Relaxed structures: P-3m1 Ac2O3(01-11) on I4/mmm Rb2HgO2(101)

1 cell of Ac2O3(01-11) on 1 of Rb2HgO2(101), with [2-1-10] along [010]; the film is strained by +3.1% and +0.1% in the plane and −1.1% along its normal. The learned potential PET-MAD placed the film on the substrate, for up to three pairs of terminations. DFT then relaxed up to 6 Å on each side of the interface, with the rest of the substrate held and the rest of the film rigid, and the same atoms of each slab alone.

The interface (12 Ac, 5 Hg, 28 O and 10 Rb atoms), relaxed in r2SCAN+rVV10:
55
Lattice="4.0872 0 0 -2.0436 7.4183 0 0 0 50.4" pbc="T T F"
Rb -0.005 0.159 7.007
O 0.002 2.613 7.936
Hg 0 4.538 8.215
O -0.007 6.493 8.572
Rb 2.042 1.712 9.63
Rb 2.042 6.256 10.853
O -0.003 1.475 11.705
Hg 0 3.378 12.2
O 0 5.285 12.747
Rb 2.044 0.521 13.507
Rb 2.044 5.109 14.822
O 0 0.345 15.583
Hg 0 2.252 16.129
O 0 4.159 16.676
Rb 0 6.813 17.437
Rb 2.044 3.983 18.751
O 2.044 6.637 19.512
Hg 0 1.126 20.058
O 0 3.002 20.635
Rb 0.001 5.679 21.298
Rb 2.041 2.769 22.768
O 2.045 5.555 23.308
Hg 2.044 7.406 23.97
O -0.002 1.84 24.599
Rb 0.002 4.598 24.948
O 2.042 3.377 26.725
Ac -0.003 2.045 27.236
O -0.002 7.248 27.767
Ac 2.041 5.445 28.048
O -0.002 4.22 28.589
O -0.003 1.459 29.675
Ac 2.041 0.282 30.329
O 2.041 5.618 30.592
Ac -0.003 3.646 30.949
O 2.04 2.465 31.606
O -0.004 7.087 32.745
Ac 2.041 5.891 33.395
O -0.003 3.883 33.694
Ac 2.041 1.875 33.995
O -0.003 0.678 34.643
O 2.04 5.294 35.79
Ac -0.003 4.098 36.44
O 2.04 2.09 36.739
Ac -0.003 0.082 37.04
O -0.003 6.303 37.688
O -0.004 3.501 38.836
Ac 2.039 2.343 39.428
O -0.012 0.328 39.787
Ac -0.008 5.729 40.072
O 2.038 4.508 40.693
O 2.042 1.796 41.763
Ac -0.001 0.617 42.413
O -0.041 6.205 42.496
Ac 2.051 3.95 43.03
O 0.001 2.805 43.477

The strained slab of P-3m1 Ac2O3(01-11) alone (12 Ac and 18 O atoms), relaxed in r2SCAN+rVV10:
30
Lattice="4.0872 0 0 -2.0436 7.4183 0 0 0 30.24" pbc="T T F"
O 2.037 3.2 6.681
Ac -0.008 2.051 7.245
O -0.011 7.235 7.718
Ac 2.036 5.394 7.832
O -0.008 4.198 8.478
O -0.008 1.491 9.591
Ac 2.036 0.26 10.228
O 2.035 5.65 10.452
Ac -0.008 3.669 10.859
O 2.035 2.486 11.516
O -0.008 7.091 12.642
Ac 2.035 5.895 13.291
O -0.008 3.887 13.59
Ac 2.036 1.88 13.892
O -0.008 0.682 14.539
O 2.035 5.298 15.687
Ac -0.008 4.102 16.337
O 2.035 2.094 16.635
Ac -0.008 0.087 16.937
O -0.008 6.308 17.584
O -0.008 3.505 18.732
Ac 2.034 2.348 19.325
O -0.017 0.332 19.683
Ac -0.013 5.733 19.968
O 2.033 4.512 20.59
O 2.037 1.8 21.659
Ac -0.006 0.621 22.309
O -0.046 6.209 22.393
Ac 2.046 3.954 22.927
O -0.004 2.81 23.374
